Relaxed structures from a DFT study of interstitial S at the Frank partial of interstitial type in Si (Fd-3m)

They can include metastable forms and reference structures, such as a clean host or a free molecule. Learned potentials proposed many of the starting structures, and made any amorphous part.

The defect in the dipole's cell (SSi624), relaxed in r2SCAN:
625
Lattice="20.0514 -20.3168 -0.0005 20.2121 20.3168 -0.0013 0 0 15.3992" pbc="T T T"
Si 25.357 -12.394 0.02
Si 18.644 -9.76 0.021
Si 14.115 -9.161 0.009
Si 20.892 -9.015 0.039
Si 14.131 -6.77 0.045
Si 25.56 6.789 0.041
Si 18.796 9.019 0.036
Si 25.577 9.181 0.004
Si 21.044 9.77 0.016
Si 14.334 12.398 0.015
Si 25.369 -10.052 0.055
Si 27.655 -9.524 0.098
Si 27.647 -7.143 0.11
Si 20.913 -6.665 0.076
Si 29.91 -6.555 0.118
Si 23.189 -5.982 0.093
Si 16.365 -5.898 0.067
Si 23.229 -3.609 0.13
Si 16.378 -3.518 0.116
Si 25.51 -2.91 0.148
Si 11.797 -2.812 0.121
Si 18.656 -2.739 0.123
Si 21.031 2.748 0.12
Si 27.846 2.843 0.109
Si 23.309 3.528 0.109
Si 16.449 3.603 0.135
Si 23.326 5.91 0.062
Si 16.493 5.979 0.095
Si 9.777 6.562 0.129
Si 18.771 6.668 0.074
Si 12.04 7.144 0.114
Si 12.035 9.526 0.096
Si 14.32 10.055 0.054
Si 29.925 -4.155 0.151
Si 25.517 -0.491 0.234
Si 18.707 -0.367 0.185
Si 20.983 0.375 0.18
Si 14.163 2.895 0.164
Si 9.758 4.166 0.175
Si 14.173 0.473 0.276
S 30.471 1.331 0.349
Si 11.914 -0.295 0.424
Si 27.767 0.308 0.368
Si 8.304 -1.339 1.474
Si 6.016 -1.136 1.6
Si 35.805 -1.942 1.735
Si 33.683 -1.104 1.678
Si 5.961 1.125 1.659
Si 33.872 1.148 1.669
Si 3.852 1.956 1.742
Si 37.814 1.982 1.736
Si 22.089 18.35 1.734
Si 19.75 -19.145 1.751
Si 17.561 -15.992 1.844
Si 6.385 -4.767 1.843
Si 8.503 -3.635 1.843
Si 22.129 16.008 1.836
Si 19.942 19.16 1.753
Si 24.12 -16.061 1.872
Si 19.757 -15.202 1.859
Si 26.443 -13.252 1.944
Si 13.109 -13.135 1.889
Si 19.755 -12.871 1.902
Si 15.289 -12.196 1.901
Si 21.99 -12.143 1.921
Si 15.282 -9.848 1.934
Si 10.806 -9.572 1.898
Si 10.853 -7.194 1.892
Si 33.331 -4.74 1.897
Si 35.625 -4.246 1.866
Si 6.364 4.74 1.899
Si 33.357 4.877 1.877
Si 28.841 7.216 1.893
Si 22.193 9.03 1.944
Si 28.884 9.594 1.896
Si 24.42 9.89 1.925
Si 17.704 12.153 1.916
Si 24.429 12.247 1.888
Si 19.938 12.883 1.895
Si 26.611 13.225 1.869
Si 13.248 13.253 1.941
Si 19.935 15.215 1.852
Si 28.738 -10.442 2.026
Si 22.01 -9.807 1.96
Si 24.286 -9.18 1.982
Si 17.508 -9.005 1.951
Si 30.995 -7.492 2.029
Si 24.307 -6.816 2.014
Si 17.519 -6.647 1.989
Si 26.589 -6.196 2.037
Si 12.974 -6.03 1.974
Si 19.78 -5.878 2.005
Si 12.964 -3.594 2.036
Si 19.81 -3.516 2.044
Si 15.224 -2.736 2.048
Si 31.703 1.616 2.022
Si 24.46 2.742 2.042
Si 19.879 3.528 2.042
Si 26.708 3.62 2.032
Si 31.224 3.871 1.986
Si 19.913 5.892 2.002
Si 26.717 6.056 1.971
Si 13.106 6.208 2.042
Si 22.176 6.668 1.983
Si 15.386 6.826 2.016
Si 8.694 7.496 2.039
Si 15.408 9.19 1.981
Si 17.683 9.818 1.957
Si 10.952 10.445 2.023
Si 26.629 -3.785 2.065
Si 28.912 -3.128 2.118
Si 22.096 -2.788 2.058
Si 22.13 -0.412 2.108
Si 24.401 0.342 2.142
Si 17.568 0.421 2.117
Si 17.592 2.798 2.062
Si 10.791 3.157 2.134
Si 13.069 3.801 2.079
Si 15.302 -0.34 2.173
Si 28.843 -0.674 2.38
Si 10.878 0.719 2.423
Si 8.83 -0.07 3.337
Si 5.038 -1.926 3.547
Si 30.86 0.057 3.477
Si 32.539 -1.59 3.63
Si 2.884 -1.158 3.649
Si 7.16 1.596 3.578
Si 34.767 1.957 3.623
Si 20.766 -18.341 3.682
Si 36.836 -1.146 3.658
Si 2.851 1.155 3.664
Si 36.895 1.168 3.694
Si 18.925 18.351 3.677
Si 20.835 -15.999 3.78
Si 23.051 -15.261 3.8
Si 16.487 -15.216 3.784
Si 16.442 -12.894 3.822
Si 23.08 -12.948 3.843
Si 18.653 -12.092 3.834
Si 11.95 -10.215 3.832
Si 9.704 -6.539 3.807
Si 5.181 -4.215 3.759
Si 9.726 -4.15 3.791
Si 32.248 -3.879 3.819
Si 7.447 3.881 3.82
Si 34.536 4.246 3.781
Si 29.958 6.628 3.848
Si 32.12 7.744 3.817
Si 27.737 10.254 3.822
Si 21.049 12.111 3.824
Si 27.781 12.617 3.799
Si 23.261 12.92 3.808
Si 16.613 12.959 3.838
Si 23.225 15.241 3.766
Si 16.645 15.273 3.795
Si 18.862 16.009 3.775
Si 25.359 -12.391 3.869
Si 25.373 -10.048 3.905
Si 18.652 -9.752 3.872
Si 27.657 -9.518 3.946
Si 14.115 -9.155 3.862
Si 20.9 -9.005 3.889
Si 14.131 -6.766 3.897
Si 20.923 -6.655 3.925
Si 23.202 -5.967 3.942
Si 16.366 -5.896 3.918
Si 29.929 4.264 3.875
Si 23.326 5.91 3.912
Si 16.493 5.979 3.944
Si 18.771 6.669 3.923
Si 25.558 6.793 3.892
Si 18.796 9.02 3.885
Si 25.576 9.184 3.855
Si 12.036 9.526 3.945
Si 21.044 9.77 3.865
Si 14.321 10.054 3.904
Si 14.335 12.397 3.866
Si 27.653 -7.136 3.959
Si 29.916 -6.553 3.969
Si 29.934 -4.155 4.007
Si 23.245 -3.591 3.978
Si 16.378 -3.516 3.966
Si 25.533 -2.88 4
Si 11.796 -2.811 3.97
Si 18.656 -2.738 3.972
Si 18.709 -0.366 4.033
Si 20.986 0.376 4.026
Si 21.03 2.749 3.971
Si 14.163 2.895 4.013
Si 27.892 2.851 3.964
Si 23.307 3.528 3.959
Si 16.448 3.604 3.984
Si 9.758 4.165 4.025
Si 9.777 6.562 3.978
Si 12.04 7.144 3.964
Si 25.53 -0.457 4.103
Si 14.172 0.473 4.125
Si 27.797 0.315 4.244
Si 11.913 -0.295 4.274
Si 8.303 -1.339 5.324
Si 6.016 -1.136 5.449
Si 31.402 1.362 5.389
Si 33.761 -1.107 5.536
Si 5.959 1.126 5.507
Si 33.696 1.155 5.471
Si 19.794 -19.15 5.621
Si 35.864 -1.947 5.598
Si 3.85 1.957 5.591
Si 37.875 1.986 5.619
Si 22.091 18.347 5.582
Si 19.943 19.156 5.599
Si 24.121 -16.06 5.722
Si 17.578 -15.989 5.701
Si 19.769 -15.198 5.713
Si 13.083 -13.199 5.73
Si 15.267 -12.226 5.748
Si 10.852 -7.185 5.745
Si 6.385 -4.766 5.693
Si 33.332 -4.735 5.745
Si 35.627 -4.246 5.718
Si 8.503 -3.634 5.693
Si 31.19 3.667 5.72
Si 6.364 4.74 5.748
Si 33.315 4.79 5.708
Si 24.428 12.248 5.738
Si 19.939 12.882 5.746
Si 26.611 13.226 5.72
Si 19.938 15.213 5.705
Si 22.132 16.006 5.687
Si 26.443 -13.251 5.793
Si 19.762 -12.867 5.754
Si 21.995 -12.14 5.772
Si 15.272 -9.869 5.782
Si 22.012 -9.805 5.811
Si 10.804 -9.56 5.755
Si 24.287 -9.179 5.832
Si 17.501 -9.015 5.8
Si 17.516 -6.654 5.838
Si 12.974 -6.026 5.825
Si 26.71 6.059 5.825
Si 22.175 6.668 5.832
Si 28.815 7.259 5.774
Si 22.192 9.03 5.793
Si 15.408 9.189 5.83
Si 28.873 9.626 5.762
Si 17.683 9.818 5.807
Si 24.419 9.891 5.776
Si 17.704 12.154 5.765
Si 13.251 13.256 5.79
Si 28.739 -10.439 5.874
Si 30.999 -7.491 5.878
Si 24.307 -6.816 5.864
Si 26.587 -6.198 5.886
Si 19.779 -5.881 5.853
Si 26.624 -3.789 5.916
Si 12.963 -3.591 5.886
Si 19.81 -3.517 5.892
Si 22.098 -2.787 5.905
Si 15.223 -2.735 5.898
Si 17.591 2.798 5.911
Si 24.463 2.751 5.891
Si 19.877 3.529 5.891
Si 26.722 3.618 5.882
Si 13.069 3.8 5.928
Si 19.913 5.892 5.851
Si 13.107 6.208 5.892
Si 15.386 6.826 5.866
Si 8.695 7.498 5.888
Si 10.954 10.446 5.873
Si 28.902 -3.142 5.966
Si 22.124 -0.41 5.958
Si 15.301 -0.34 6.022
Si 17.566 0.422 5.964
Si 24.392 0.353 6.001
Si 10.791 3.156 5.984
Si 28.815 -0.698 6.254
Si 10.877 0.719 6.273
Si 8.829 -0.07 7.187
Si 30.861 0.072 7.201
Si 5.041 -1.927 7.397
Si 32.541 -1.585 7.441
Si 7.157 1.596 7.428
Si 34.681 1.946 7.412
Si 20.793 -18.341 7.547
Si 2.887 -1.16 7.498
Si 36.862 -1.143 7.519
Si 2.872 1.153 7.524
Si 36.832 1.171 7.506
Si 18.944 18.352 7.535
Si 20.841 -15.999 7.633
Si 16.474 -15.224 7.628
Si 5.184 -4.216 7.61
Si 9.725 -4.146 7.643
Si 34.519 4.234 7.62
Si 23.227 15.242 7.618
Si 16.644 15.271 7.646
Si 18.861 16.01 7.625
Si 23.055 -15.26 7.651
Si 16.434 -12.903 7.667
Si 23.082 -12.947 7.694
Si 25.361 -12.391 7.719
Si 18.646 -12.097 7.682
Si 11.952 -10.228 7.676
Si 18.648 -9.757 7.721
Si 14.113 -9.163 7.709
Si 20.896 -9.009 7.738
Si 14.13 -6.771 7.745
Si 9.702 -6.534 7.66
Si 32.247 -3.873 7.663
Si 7.446 3.881 7.67
Si 29.96 4.178 7.655
Si 29.981 6.57 7.665
Si 25.553 6.793 7.745
Si 32.12 7.724 7.657
Si 18.796 9.019 7.734
Si 25.573 9.186 7.707
Si 21.044 9.769 7.716
Si 27.727 10.269 7.684
Si 21.05 12.11 7.674
Si 14.336 12.397 7.715
Si 27.776 12.628 7.656
Si 23.262 12.921 7.659
Si 16.615 12.957 7.688
Si 25.373 -10.048 7.754
Si 27.657 -9.52 7.795
Si 27.652 -7.138 7.807
Si 20.918 -6.659 7.775
Si 29.916 -6.556 7.817
Si 23.197 -5.971 7.791
Si 16.364 -5.899 7.766
Si 23.238 -3.596 7.827
Si 16.377 -3.519 7.814
Si 25.523 -2.887 7.849
Si 11.796 -2.81 7.822
Si 18.654 -2.739 7.82
Si 21.029 2.749 7.819
Si 27.889 2.832 7.815
Si 23.306 3.532 7.809
Si 16.447 3.603 7.833
Si 23.321 5.913 7.764
Si 16.493 5.978 7.794
Si 9.777 6.561 7.827
Si 18.771 6.668 7.773
Si 12.04 7.142 7.813
Si 12.037 9.524 7.794
Si 14.321 10.054 7.753
Si 29.933 -4.159 7.855
Si 18.702 -0.367 7.88
Si 20.975 0.377 7.873
Si 14.162 2.895 7.863
Si 9.758 4.165 7.874
Si 25.509 -0.464 7.955
Si 14.173 0.474 7.975
Si 11.913 -0.294 8.124
Si 27.767 0.308 8.094
Si 31.413 1.373 9.113
Si 8.302 -1.338 9.176
Si 6.014 -1.135 9.302
Si 33.697 1.153 9.308
Si 35.855 -1.948 9.439
Si 33.748 -1.11 9.365
Si 5.967 1.126 9.364
Si 3.86 1.956 9.45
Si 37.831 1.982 9.44
Si 22.1 18.349 9.435
Si 19.763 -19.147 9.456
Si 17.567 -15.994 9.546
Si 6.384 -4.763 9.548
Si 8.502 -3.633 9.545
Si 31.186 3.655 9.547
Si 22.132 16.007 9.537
Si 19.956 19.159 9.453
Si 24.122 -16.06 9.574
Si 19.761 -15.203 9.561
Si 26.443 -13.253 9.643
Si 13.079 -13.207 9.577
Si 19.755 -12.872 9.602
Si 15.262 -12.231 9.595
Si 21.989 -12.145 9.621
Si 15.269 -9.874 9.63
Si 10.805 -9.572 9.599
Si 17.497 -9.019 9.648
Si 10.852 -7.193 9.593
Si 33.326 -4.736 9.591
Si 35.623 -4.247 9.567
Si 6.365 4.739 9.599
Si 33.307 4.784 9.551
Si 28.833 7.217 9.6
Si 22.191 9.031 9.645
Si 28.881 9.596 9.598
Si 24.417 9.893 9.627
Si 17.706 12.152 9.615
Si 24.427 12.249 9.589
Si 19.939 12.882 9.596
Si 26.608 13.23 9.577
Si 13.25 13.255 9.637
Si 19.938 15.213 9.553
Si 28.739 -10.443 9.723
Si 22.007 -9.811 9.66
Si 24.282 -9.186 9.681
Si 30.998 -7.498 9.725
Si 24.3 -6.824 9.713
Si 17.512 -6.658 9.687
Si 26.58 -6.209 9.734
Si 12.974 -6.031 9.674
Si 19.773 -5.885 9.702
Si 12.964 -3.594 9.736
Si 19.803 -3.522 9.741
Si 15.224 -2.737 9.747
Si 24.457 2.746 9.739
Si 19.876 3.529 9.74
Si 26.717 3.608 9.731
Si 19.912 5.892 9.702
Si 26.712 6.048 9.671
Si 13.106 6.208 9.742
Si 22.173 6.669 9.686
Si 15.387 6.824 9.715
Si 8.695 7.496 9.737
Si 15.409 9.186 9.679
Si 17.684 9.817 9.656
Si 10.954 10.441 9.721
Si 26.611 -3.803 9.764
Si 28.887 -3.159 9.807
Si 22.088 -2.792 9.753
Si 22.104 -0.415 9.804
Si 24.362 0.347 9.844
Si 17.565 0.421 9.815
Si 17.59 2.797 9.761
Si 10.791 3.157 9.834
Si 13.069 3.801 9.779
Si 15.3 -0.341 9.872
Si 28.79 -0.72 10.075
Si 10.879 0.719 10.123
Si 30.866 0.062 10.903
Si 8.833 -0.071 11.039
Si 5.038 -1.924 11.251
Si 32.533 -1.596 11.27
Si 7.165 1.596 11.282
Si 34.674 1.943 11.259
Si 20.767 -18.343 11.388
Si 2.883 -1.157 11.355
Si 36.86 -1.142 11.357
Si 2.852 1.155 11.37
Si 36.826 1.171 11.352
Si 18.943 18.353 11.379
Si 20.833 -16.001 11.482
Si 23.049 -15.264 11.501
Si 16.467 -15.229 11.475
Si 23.077 -12.952 11.543
Si 16.429 -12.908 11.516
Si 18.641 -12.101 11.53
Si 11.951 -10.233 11.524
Si 9.704 -6.54 11.508
Si 5.179 -4.212 11.462
Si 9.726 -4.15 11.491
Si 32.235 -3.882 11.51
Si 7.448 3.882 11.521
Si 29.96 4.162 11.493
Si 34.511 4.231 11.468
Si 29.982 6.556 11.512
Si 32.117 7.719 11.504
Si 27.739 10.247 11.528
Si 21.048 12.111 11.526
Si 27.783 12.612 11.502
Si 23.26 12.921 11.51
Si 16.615 12.955 11.536
Si 23.225 15.243 11.469
Si 16.646 15.268 11.491
Si 18.862 16.011 11.473
Si 25.357 -12.397 11.568
Si 25.367 -10.055 11.603
Si 18.643 -9.762 11.57
Si 27.652 -9.529 11.644
Si 14.112 -9.166 11.558
Si 20.891 -9.015 11.587
Si 14.129 -6.774 11.595
Si 20.911 -6.665 11.623
Si 23.188 -5.982 11.64
Si 16.363 -5.9 11.617
Si 23.325 5.911 11.613
Si 16.492 5.979 11.645
Si 18.771 6.668 11.624
Si 25.558 6.793 11.592
Si 18.796 9.019 11.586
Si 25.576 9.183 11.553
Si 12.036 9.525 11.645
Si 21.043 9.771 11.567
Si 14.322 10.051 11.6
Si 14.337 12.392 11.559
Si 27.644 -7.15 11.655
Si 29.91 -6.571 11.661
Si 29.918 -4.18 11.694
Si 23.225 -3.606 11.675
Si 16.377 -3.52 11.665
Si 25.507 -2.906 11.696
Si 11.797 -2.812 11.671
Si 18.654 -2.741 11.672
Si 18.702 -0.368 11.733
Si 20.974 0.375 11.727
Si 21.026 2.748 11.668
Si 27.878 2.821 11.665
Si 14.163 2.895 11.713
Si 23.302 3.529 11.657
Si 16.448 3.603 11.684
Si 9.759 4.166 11.725
Si 9.777 6.562 11.678
Si 12.04 7.144 11.664
Si 25.472 -0.48 11.785
Si 14.173 0.473 11.826
Si 27.715 0.28 11.899
Si 11.914 -0.295 11.974
Si 31.405 1.323 12.826
Si 8.305 -1.34 13.025
Si 33.677 1.135 13.143
Si 6.018 -1.135 13.152
Si 33.761 -1.127 13.192
Si 5.961 1.126 13.209
Si 19.756 -19.147 13.308
Si 35.868 -1.955 13.279
Si 3.852 1.956 13.294
Si 37.822 1.98 13.291
Si 22.087 18.35 13.289
Si 19.939 19.158 13.307
Si 24.12 -16.061 13.422
Si 17.558 -15.995 13.396
Si 19.753 -15.206 13.411
Si 13.071 -13.214 13.426
Si 15.257 -12.237 13.443
Si 10.806 -9.574 13.448
Si 10.853 -7.195 13.442
Si 6.385 -4.767 13.394
Si 33.334 -4.751 13.426
Si 35.628 -4.253 13.412
Si 8.503 -3.635 13.393
Si 31.173 3.606 13.387
Si 6.364 4.74 13.449
Si 33.286 4.771 13.392
Si 24.428 12.247 13.438
Si 19.937 12.884 13.447
Si 26.611 13.224 13.42
Si 19.935 15.216 13.405
Si 22.129 16.008 13.387
Si 26.442 -13.252 13.493
Si 19.75 -12.876 13.451
Si 21.983 -12.153 13.47
Si 15.268 -9.878 13.48
Si 21.998 -9.821 13.51
Si 24.27 -9.202 13.531
Si 17.496 -9.021 13.498
Si 17.512 -6.659 13.537
Si 12.974 -6.031 13.523
Si 26.718 6.055 13.517
Si 22.175 6.668 13.534
Si 28.852 7.2 13.46
Si 22.192 9.03 13.494
Si 15.408 9.189 13.53
Si 28.888 9.583 13.451
Si 17.683 9.818 13.507
Si 24.42 9.89 13.475
Si 17.703 12.153 13.466
Si 13.251 13.245 13.481
Si 28.738 -10.441 13.574
Si 30.996 -7.493 13.578
Si 24.28 -6.846 13.563
Si 26.555 -6.246 13.584
Si 19.774 -5.886 13.553
Si 26.566 -3.858 13.612
Si 12.964 -3.595 13.585
Si 19.805 -3.522 13.592
Si 28.825 -3.231 13.64
Si 22.092 -2.793 13.607
Si 15.224 -2.736 13.597
Si 24.453 2.742 13.585
Si 17.591 2.797 13.612
Si 19.878 3.528 13.592
Si 26.703 3.622 13.572
Si 13.069 3.801 13.629
Si 19.913 5.892 13.552
Si 13.106 6.208 13.592
Si 15.386 6.826 13.566
Si 8.694 7.497 13.588
Si 10.952 10.444 13.573
Si 22.113 -0.415 13.657
Si 15.302 -0.341 13.723
Si 24.376 0.343 13.7
Si 17.567 0.421 13.667
Si 10.792 3.157 13.684
Si 28.645 -0.827 13.842
Si 10.879 0.72 13.973
Si 30.821 -0.265 14.396
Si 8.831 -0.069 14.887
Si 5.039 -1.926 15.097
Si 32.569 -1.648 15.104
Si 7.16 1.596 15.129
Si 34.639 1.966 15.088
Si 20.77 -18.342 15.235
Si 2.885 -1.158 15.201
Si 36.828 -1.138 15.218
Si 2.854 1.154 15.218
Si 36.794 1.178 15.195
Si 18.918 18.359 15.237
Si 20.834 -16 15.33
Si 23.05 -15.263 15.35
Si 16.459 -15.226 15.326
Si 5.181 -4.215 15.309
Si 9.726 -4.151 15.34
Si 34.491 4.252 15.318
Si 27.782 12.614 15.348
Si 23.225 15.242 15.317
Si 16.643 15.27 15.344
Si 18.857 16.015 15.324
Si 16.428 -12.903 15.365
Si 23.078 -12.95 15.393
Si 18.642 -12.1 15.38
Si 11.955 -10.229 15.373
Si 9.705 -6.541 15.356
Si 32.252 -3.921 15.351
Si 7.447 3.882 15.37
Si 29.99 4.114 15.383
Si 30.01 6.528 15.375
Si 32.125 7.725 15.359
Si 27.738 10.25 15.371
Si 21.049 12.111 15.374
Si 23.261 12.921 15.359
Si 16.613 12.957 15.388
